Relaxed structures: Fm-3m Cu(111) on P-4m2 InGaSb2(100) [zincblende (110)]

10 cells of Cu(111) on 2 of InGaSb2(100), with [1-21] along [010]; the film is strained by +1.7% and +1.2% in the plane and −0.9% along its normal. The learned potential PET-MAD placed the film on the substrate, for up to three pairs of terminations. DFT then relaxed up to 6 Å on each side of the interface, with the rest of the substrate held and the rest of the film rigid, and the same atoms of each slab alone.

The interface (Cu60Ga10In10Sb20), relaxed in r2SCAN+rVV10:
100
Lattice="4.4447 0 0 0 12.7764 0 0 0 46.08" pbc="T T F"
Sb 2.215 4.46 6.847
Sb 2.215 10.848 6.847
In 4.438 5.939 7.597
In 4.438 12.327 7.597
Ga 2.228 3.246 9.229
Ga 2.228 9.634 9.229
Sb 0.003 1.752 9.289
Sb 0.003 8.14 9.289
In 0 0 11.506
Sb 2.222 4.681 11.506
In 0 6.388 11.506
Sb 2.222 11.069 11.506
Sb 0 1.708 13.729
Ga 2.222 3.194 13.729
Sb 0 8.096 13.729
Ga 2.222 9.582 13.729
In 0 0 15.951
Sb 2.222 4.681 15.951
In 0 6.388 15.951
Sb 2.222 11.069 15.951
Sb 0 1.708 18.173
Ga 2.222 3.194 18.173
Sb 0 8.096 18.173
Ga 2.222 9.582 18.173
In 0 0 20.396
Sb 2.222 4.681 20.396
In 0 6.388 20.396
Sb 2.222 11.069 20.396
Sb 4.424 1.706 22.624
Ga 2.207 3.181 22.603
Sb 4.444 8.095 22.624
Ga 2.217 9.57 22.603
Sb 2.268 4.675 24.81
In 0.043 6.347 24.816
Sb 2.145 11.058 24.814
In 4.371 12.73 24.81
Sb 0.135 1.725 26.993
Sb 4.253 8.111 27.006
Ga 2.361 3.401 27.125
Ga 2.025 9.795 27.14
Cu 3.224 4.604 29.133
Cu 1.046 5.877 29.109
Cu 1.144 10.998 29.148
Cu 3.321 12.265 29.116
Cu 1.061 0.719 29.178
Cu 3.229 2.037 29.193
Cu 1.009 3.358 29.171
Cu 3.312 7.098 29.187
Cu 1.149 8.417 29.206
Cu 3.368 9.752 29.186
Cu 2.525 0.749 31.181
Cu 0.311 2.047 31.189
Cu 2.521 3.305 31.194
Cu 0.277 4.61 31.162
Cu 2.522 5.888 31.177
Cu 0.343 7.152 31.195
Cu 2.57 8.432 31.207
Cu 0.348 9.706 31.205
Cu 2.576 10.992 31.187
Cu 0.325 12.236 31.183
Cu 4.014 0.755 33.203
Cu 1.788 2.033 33.221
Cu 4.009 3.322 33.212
Cu 1.786 4.601 33.196
Cu 4.01 5.874 33.202
Cu 1.793 7.151 33.228
Cu 4.021 8.428 33.223
Cu 1.8 9.711 33.219
Cu 4.018 10.981 33.225
Cu 1.792 12.257 33.208
Cu 1.048 0.762 35.239
Cu 3.27 2.039 35.239
Cu 1.048 3.317 35.239
Cu 3.27 4.595 35.239
Cu 1.048 5.872 35.239
Cu 3.27 7.15 35.239
Cu 1.048 8.428 35.239
Cu 3.27 9.705 35.239
Cu 1.048 10.983 35.239
Cu 3.27 12.261 35.239
Cu 2.523 0.755 37.252
Cu 0.301 2.033 37.252
Cu 2.523 3.311 37.252
Cu 0.301 4.588 37.252
Cu 2.523 5.866 37.252
Cu 0.301 7.143 37.252
Cu 2.523 8.421 37.252
Cu 0.301 9.699 37.252
Cu 2.523 10.976 37.252
Cu 0.301 12.254 37.252
Cu 4.002 0.756 39.258
Cu 1.78 2.034 39.258
Cu 4.002 3.311 39.258
Cu 1.78 4.589 39.258
Cu 4.002 5.867 39.258
Cu 1.78 7.144 39.258
Cu 4.002 8.422 39.258
Cu 1.78 9.7 39.258
Cu 4.002 10.977 39.258
Cu 1.78 12.255 39.258

The strained slab of Fm-3m Cu(111) alone (Cu60), relaxed in r2SCAN+rVV10:
60
Lattice="4.4447 0 0 0 12.7764 0 0 0 24" pbc="T T F"
Cu 1.044 0.763 6.939
Cu 3.266 2.041 6.939
Cu 1.044 3.318 6.939
Cu 3.266 4.596 6.939
Cu 1.044 5.873 6.939
Cu 3.267 7.151 6.939
Cu 1.045 8.429 6.939
Cu 3.267 9.706 6.939
Cu 1.044 10.984 6.939
Cu 3.267 12.262 6.939
Cu 2.526 0.762 8.95
Cu 0.304 2.04 8.95
Cu 2.526 3.318 8.95
Cu 0.303 4.595 8.95
Cu 2.526 5.873 8.95
Cu 0.304 7.151 8.95
Cu 2.527 8.428 8.95
Cu 0.304 9.706 8.95
Cu 2.526 10.983 8.95
Cu 0.304 12.261 8.95
Cu 4.015 0.762 10.976
Cu 1.793 2.039 10.976
Cu 4.015 3.317 10.976
Cu 1.793 4.595 10.976
Cu 4.015 5.872 10.976
Cu 1.793 7.15 10.976
Cu 4.015 8.428 10.976
Cu 1.793 9.706 10.976
Cu 4.015 10.983 10.976
Cu 1.793 12.261 10.976
Cu 1.051 0.762 13.007
Cu 3.273 2.04 13.007
Cu 1.051 3.317 13.007
Cu 3.273 4.595 13.007
Cu 1.051 5.872 13.007
Cu 3.273 7.15 13.007
Cu 1.051 8.428 13.007
Cu 3.273 9.705 13.007
Cu 1.051 10.983 13.007
Cu 3.273 12.261 13.007
Cu 2.526 0.755 15.021
Cu 0.304 2.033 15.021
Cu 2.526 3.311 15.021
Cu 0.304 4.588 15.021
Cu 2.526 5.866 15.021
Cu 0.304 7.144 15.021
Cu 2.526 8.421 15.021
Cu 0.304 9.699 15.021
Cu 2.526 10.977 15.021
Cu 0.304 12.254 15.021
Cu 4.006 0.756 17.026
Cu 1.783 2.034 17.026
Cu 4.006 3.312 17.026
Cu 1.783 4.589 17.026
Cu 4.006 5.867 17.026
Cu 1.783 7.144 17.026
Cu 4.006 8.422 17.026
Cu 1.783 9.7 17.026
Cu 4.006 10.977 17.026
Cu 1.783 12.255 17.026

The interface (Cu60Ga10In10Sb20), relaxed in r2SCAN+rVV10:
100
Lattice="4.4447 0 0 0 12.7764 0 0 0 46.08" pbc="T T F"
Sb 4.442 1.559 6.732
Sb 4.442 7.947 6.732
Ga 2.219 2.757 7.592
Ga 2.219 9.146 7.592
In 0.003 0.079 9.165
In 0.003 6.468 9.165
Sb 2.222 4.736 9.325
Sb 2.222 11.124 9.325
Sb 0 1.708 11.492
Ga 2.222 3.194 11.492
Sb 0 8.096 11.492
Ga 2.222 9.582 11.492
In 0 0 13.715
Sb 2.222 4.681 13.715
In 0 6.388 13.715
Sb 2.222 11.069 13.715
Sb 0 1.708 15.937
Ga 2.222 3.194 15.937
Sb 0 8.096 15.937
Ga 2.222 9.582 15.937
In 0 0 18.16
Sb 2.222 4.681 18.16
In 0 6.388 18.16
Sb 2.222 11.069 18.16
Sb 0 1.708 20.382
Ga 2.222 3.194 20.382
Sb 0 8.096 20.382
Ga 2.222 9.582 20.382
Sb 2.229 4.683 22.593
In 0.01 6.378 22.601
Sb 2.224 11.069 22.593
In 0 12.765 22.6
Sb 4.422 1.727 24.801
Ga 2.194 3.183 24.789
Sb 0.038 8.114 24.803
Ga 2.265 9.571 24.79
Sb 2.182 4.647 27.027
Sb 2.297 11.045 27.02
In 0.048 0.178 27.105
In 4.43 6.558 27.103
Cu 3.441 1.889 29.233
Cu 1.218 3.179 29.181
Cu 1.04 8.28 29.217
Cu 3.252 9.571 29.168
Cu 3.431 4.429 29.288
Cu 1.155 5.759 29.335
Cu 1.051 10.817 29.282
Cu 3.338 12.139 29.334
Cu 1.186 0.67 29.365
Cu 3.31 7.066 29.369
Cu 2.622 0.642 31.33
Cu 0.409 1.953 31.301
Cu 2.627 3.166 31.283
Cu 0.393 4.45 31.297
Cu 2.62 5.724 31.333
Cu 0.388 7.007 31.323
Cu 2.543 8.319 31.292
Cu 0.311 9.568 31.262
Cu 2.579 10.855 31.291
Cu 0.384 12.116 31.325
Cu 4.089 0.64 33.327
Cu 1.857 1.913 33.333
Cu 4.071 3.189 33.336
Cu 1.852 4.453 33.332
Cu 4.081 5.736 33.34
Cu 1.855 7.02 33.339
Cu 4.065 8.298 33.312
Cu 1.832 9.576 33.315
Cu 4.061 10.846 33.335
Cu 1.854 12.133 33.337
Cu 1.107 0.631 35.356
Cu 3.329 1.909 35.356
Cu 1.107 3.187 35.356
Cu 3.329 4.464 35.356
Cu 1.107 5.742 35.356
Cu 3.329 7.02 35.356
Cu 1.107 8.297 35.356
Cu 3.329 9.575 35.356
Cu 1.107 10.853 35.356
Cu 3.329 12.13 35.356
Cu 2.583 0.625 37.37
Cu 0.36 1.903 37.37
Cu 2.583 3.18 37.37
Cu 0.36 4.458 37.37
Cu 2.583 5.736 37.37
Cu 0.36 7.013 37.37
Cu 2.583 8.291 37.37
Cu 0.36 9.569 37.37
Cu 2.583 10.846 37.37
Cu 0.36 12.124 37.37
Cu 4.062 0.626 39.375
Cu 1.839 1.903 39.375
Cu 4.062 3.181 39.375
Cu 1.839 4.459 39.375
Cu 4.062 5.736 39.375
Cu 1.839 7.014 39.375
Cu 4.062 8.292 39.375
Cu 1.839 9.569 39.375
Cu 4.062 10.847 39.375
Cu 1.839 12.125 39.375
